Relaxed point defects in Hf3Sc2MoN6 (C2/m)

Each is one defect in a periodic cell, named by the atoms that it adds and removes. Nearby atoms may have rearranged, and its site needn't be the most stable one. Unless it was free, the lattice is the bulk crystal's, which may come from another functional.

One interstitial H atom (HHf12Mo4N24Sc8), relaxed in r2SCAN with the lattice free:
49
Lattice="4.5776 -4.7604 -5.1817 9.1551 0 -10.3635 1.8429 9.5208 10.3603" pbc="T T T"
Hf 12.818 -3.157 -12.966
N 11.039 -3.116 -11.644
N 13.77 -1.652 -11.646
Sc 11.893 -1.547 -10.377
N 10.026 -1.624 -9.1
N 12.888 -0.001 -9.1
Hf 8.24 -1.605 -7.785
Mo 11.005 -0.001 -7.758
Hf 13.74 1.594 -7.785
N 6.461 -1.646 -6.462
N 9.08 -0.001 -6.463
N 11.95 1.647 -6.465
Hf 7.302 -0.001 -5.221
Sc 10.079 1.553 -5.209
Sc 12.819 3.208 -5.196
N 5.568 -0.001 -3.913
N 8.215 1.601 -3.882
N 10.957 3.14 -3.917
N 13.824 4.76 -3.858
Mo 3.665 -0.001 -2.577
Hf 6.395 1.622 -2.606
Hf 9.162 3.164 -2.603
Mo 11.936 4.76 -2.568
N 1.747 -0.001 -1.288
N 4.615 1.65 -1.283
N 7.372 3.112 -1.283
N 10.001 4.76 -1.291
N 10.178 7.782 -1.329
Hf 5.461 -0.001 -0.036
Sc 2.738 1.545 -0.014
Sc 5.502 3.206 -0.027
Hf 8.238 4.76 -0.031
Sc 10.994 6.294 -0.011
N 0.87 1.623 1.264
N 3.638 3.157 1.299
N 6.473 4.76 1.29
N 9.123 6.397 1.261
Hf 1.817 3.137 2.576
Hf 7.35 6.383 2.577
Mo 4.591 4.76 2.66
N 2.571 4.76 3.852
N 5.6 6.498 3.853
H 4.581 4.76 4.336
Hf 6.407 4.76 5.159
Sc 3.664 6.311 5.167
Sc 6.416 7.985 5.17
N 1.801 6.379 6.447
N 4.545 7.883 6.443
Hf 2.772 7.896 7.759
